Relaxed surfaces of AsCu3Te4 (I-42m)

Miller indices refer to the conventional cell with roughly a = 6.0 Å, c = 11.9 Å. A slab's termination, or an adsorbate's site, needn't be the most stable one. Unless it was free, the lattice is the bulk crystal's, which may come from another functional.

A (112) slab (3 As, 9 Cu and 12 Te atoms), relaxed in r2SCAN+rVV10 with the first 8 atoms held:
24
Lattice="7.233 0 0 0 8.4216 0 0 0 22.011" pbc="T T F"
Te 4.867 0 10.58
Te 1.068 2.19 10.554
Te 1.068 6.232 10.554
Te 4.769 4.211 10.718
As 2.33 0 11.457
Cu 5.947 2.105 11.457
Cu 2.33 4.211 11.457
Cu 5.947 6.316 11.457
Te 3.524 2.075 7.079
Te 3.524 6.347 7.079
Te 0.003 4.211 7.2
Te 7.177 0 7.339
Cu 4.74 0 8.014
Cu 1.153 2.097 8.014
Cu 1.153 6.324 8.014
As 4.739 4.211 8.064
Te 5.88 2.138 14.006
Te 2.2 4.211 14.01
Te 5.88 6.284 14.006
Te 2.322 0 14.292
Cu 7.097 0 14.369
Cu 3.464 2.161 14.436
Cu 3.464 6.261 14.436
As 7.075 4.211 15.156

A (102) slab (5 As, 15 Cu and 20 Te atoms), relaxed in r2SCAN+rVV10:
40
Lattice="5.955 0 0 0 16.7389 0 0 0 22.829" pbc="T T F"
Te 1.682 12.549 7.053
Te 1.424 0.05 7.159
As 3.21 1.964 7.195
Te 1.496 3.941 7.191
Te 1.377 8.205 7.166
Cu 2.567 6.1 7.806
Cu 2.498 10.353 7.823
Cu 2.605 14.706 7.815
Cu 0.264 12.493 9.122
Te 4.534 10.546 9.235
Te 4.651 14.537 9.221
Cu 0.117 3.949 9.314
Te 4.501 5.95 9.324
As 5.939 8.226 9.343
Cu 0.093 16.69 9.328
Te 4.49 1.968 9.526
Cu 3.017 10.359 11.242
Te 1.624 4.021 11.351
Cu 3.054 6.146 11.415
Te 1.462 12.349 11.373
As 3.086 14.516 11.415
Te 1.624 8.271 11.478
Te 1.462 16.683 11.456
Cu 3.017 1.933 11.587
Te 4.49 10.325 13.303
As 5.939 4.067 13.486
Te 4.501 6.342 13.505
Cu 0.117 8.343 13.515
Cu 0.093 12.342 13.501
Te 4.534 1.747 13.594
Te 4.651 14.495 13.608
Cu 0.264 16.538 13.707
Cu 2.498 1.939 15.006
Cu 2.567 6.193 15.023
Cu 2.605 14.325 15.014
Te 1.496 8.351 15.638
As 3.21 10.329 15.634
Te 1.377 4.087 15.663
Te 1.424 12.243 15.67
Te 1.682 16.483 15.776

A (110) slab (3 As, 9 Cu and 12 Te atoms), relaxed in r2SCAN+rVV10 with the first 8 atoms held:
24
Lattice="7.233 0 0 -2.3303 6.8474 0 0 0 24.8714" pbc="T T F"
Te 3.713 2.52 11.341
Cu 3.617 0 11.425
Cu -1.165 3.424 11.425
Te -1.068 5.944 11.509
Cu 0 0 13.531
Te -0.085 2.547 13.531
As 2.451 3.424 13.531
Te 2.464 6.108 13.531
Te 3.647 2.568 6.938
Te -1.196 6.035 7.245
Cu 3.255 0.338 7.873
Cu 5.632 3.657 7.873
Cu 2.621 3.302 9.109
As 7.184 0.035 9.371
Te 0.122 2.717 9.362
Te 2.371 5.856 9.362
Te -1.108 5.972 15.557
Te 3.772 2.478 15.682
Cu -1.1 3.421 15.693
Cu 1.309 6.786 15.693
Cu 2.106 3.671 17.154
Te -0.052 2.541 17.824
Te 2.481 6.078 17.824
As -2.195 6.751 17.838

A (111) slab (6 As, 18 Cu and 24 Te atoms), relaxed in r2SCAN+rVV10 with the first 19 atoms held:
48
Lattice="8.4216 0 0 -4.2108 12.493 0 0 0 25.7095" pbc="T T F"
Cu 0 5.537 10.651
As 4.211 5.537 10.651
Te 4.211 0.78 11.094
Te 0 0.723 11.253
Cu 2.105 2.059 11.642
Cu 6.316 2.059 11.642
Te -2.19 9.612 12.11
Te 2.19 9.612 12.11
As 0 11.074 12.633
Cu 4.211 11.074 12.633
Te 0 6.317 13.077
Te 4.211 6.26 13.235
Cu -2.105 7.596 13.624
Cu 2.105 7.596 13.624
Te 2.19 2.656 14.092
Te 6.232 2.656 14.092
As 0 4.118 14.615
Cu 4.211 4.118 14.615
Te 4.211 11.854 15.059
Te 4.211 1.83 6.903
Te 0 1.95 7.241
Cu 2.237 2.685 8.094
Cu 6.185 2.685 8.094
Te -2.028 10.941 8.124
Te 2.028 10.941 8.124
Cu 0 12.458 8.613
As 4.211 12.311 8.723
Te 4.211 7.685 9.157
Te 0 7.633 9.255
Cu -2.082 8.951 9.672
Cu 2.082 8.951 9.672
Te 2.016 4.092 10.11
Te 6.406 4.092 10.11
Te 0 11.932 15.187
Cu 2.065 0.705 15.698
Cu 6.357 0.705 15.698
Cu 0 9.594 16.007
Te -2.135 8.294 16.089
Te 2.135 8.294 16.089
As 4.211 9.844 16.78
Te 4.211 4.682 17.097
Cu 2.135 6.008 17.052
Cu 6.287 6.008 17.052
Te 0 4.76 17.24
Cu 0 2.323 17.907
Te 2.179 1.082 18.191
Te 6.242 1.082 18.191
As 4.211 2.653 18.8

A (213) slab (5 As, 15 Cu and 20 Te atoms), relaxed in r2SCAN+rVV10 with the first 15 atoms held:
40
Lattice="7.233 0 0 2.4514 13.0882 0 0 0 24.8874" pbc="T T F"
Cu 6.068 11.056 10.598
Te 5.971 2.35 10.849
As 0 0 11.148
Te 2.439 4.258 11.536
Cu 3.617 2.032 11.699
Te 5.971 6.251 11.907
Cu 7.233 4.064 12.25
Te 2.537 8.358 12.505
Cu 3.617 6.096 12.801
Te 5.971 10.478 13.052
As 7.233 8.128 13.351
Te 2.439 12.386 13.739
Cu 3.617 10.16 13.902
Te 3.52 1.291 14.11
Cu 7.233 12.193 14.453
Te 4.991 1.07 6.862
Te 1.222 3.2 7.502
Cu 2.878 1.404 8.109
Te 4.989 5.145 8.191
Cu 6.041 2.829 8.349
Te 8.437 7.252 8.526
Cu 6.866 12.539 8.627
As 2.461 4.982 8.961
Te 4.951 9.251 9.176
Cu 6.087 7.024 9.484
Te 8.517 11.088 9.789
Cu 2.603 8.806 9.985
Te 2.531 0.243 10.321
Te 7.169 3.269 14.684
Cu 1.195 1.079 15.071
Te 3.58 5.317 15.247
Cu 1.107 5.273 15.534
As 4.765 2.979 15.747
Te 7.296 7.478 15.994
Cu 4.815 7.324 16.056
Te 3.556 9.444 16.337
Cu 8.305 9.695 16.553
Te 7.247 11.869 16.993
Te 0.889 0.24 17.407
As 4.787 11.276 17.848

A (211) slab (4 As, 12 Cu and 16 Te atoms), relaxed in r2SCAN+rVV10 with the first 12 atoms held:
32
Lattice="7.233 0 0 -0.1211 11.1007 0 0 0 24.265" pbc="T T F"
Cu 5.947 5.537 10.377
Te 3.592 6.341 10.798
As 4.782 1.571 11.026
Te 2.245 2.382 11.359
Cu 3.495 8.705 11.675
Te 1.141 9.573 11.94
Cu 2.33 4.738 12.325
Te 7.125 5.423 12.605
Cu 1.165 0.772 12.974
Te 6.044 1.576 13.395
As 7.112 7.906 13.624
Te 4.575 8.717 13.956
Te 2.103 4.14 7.415
Te 1.187 11.037 7.924
As 2.361 6.545 8.419
Te 7.047 7.07 8.682
Cu 1.215 2.226 8.986
Cu 3.605 2.942 9.005
Te 6.111 3.214 9.371
Cu 0.079 9.445 9.585
Cu 2.521 9.827 9.605
Te 4.921 10.168 10.062
Cu 6.003 3.936 14.315
Te 3.543 4.693 14.606
Te 2.531 0.653 15.112
Cu 3.054 7.093 15.09
Cu 4.911 11.026 15.056
Te 0.892 7.964 16.023
Cu 0.486 10.441 16.07
As 2.498 2.969 16.36
Te 7.107 3.419 16.549
Te 6.181 0.789 17.182

A (110) slab (6 As, 18 Cu and 24 Te atoms), relaxed in r2SCAN+rVV10:
48
Lattice="8.4216 0 0 0 11.762 0 0 0 26.8925" pbc="T T F"
As 4.211 5.8 6.926
Te 2.211 7.506 7.007
Te 6.211 7.506 7.007
Cu 0 6.467 7.635
Te 0 4.37 9.041
Te 4.211 4.447 9.202
Cu 2.103 8.737 9.227
Cu 6.318 8.737 9.227
Te 4.211 10.148 9.175
Te 0 10.106 9.329
Cu 2.116 3.232 9.648
Cu 6.305 3.232 9.648
Te 1.996 1.443 11.33
Te 6.426 1.443 11.33
As 0 5.812 11.328
Cu 4.211 5.837 11.347
Te 2.194 7.368 11.347
Te 6.228 7.368 11.347
Cu 0 11.626 11.283
As 4.211 11.629 11.34
Te 0 10.145 13.336
Cu 2.082 2.855 13.425
Cu 6.339 2.855 13.425
Te 4.211 4.254 13.354
Cu 2.082 8.736 13.467
Cu 6.339 8.736 13.467
Te 4.211 10.135 13.538
Te 0 4.264 13.556
Te 2.194 1.487 15.545
Te 6.228 1.487 15.545
Cu 4.211 11.718 15.545
Cu 0 5.745 15.609
As 4.211 5.748 15.553
Te 1.996 7.324 15.563
Te 6.426 7.324 15.563
As 0 11.692 15.564
Cu 2.116 9.113 17.244
Cu 6.305 9.113 17.244
Te 0 4.225 17.564
Cu 2.103 2.856 17.665
Cu 6.318 2.856 17.665
Te 4.211 4.267 17.718
Te 4.211 10.328 17.69
Te 0 10.251 17.851
Cu 0 0.586 19.257
Te 2.211 1.625 19.886
Te 6.211 1.625 19.886
As 4.211 11.681 19.967
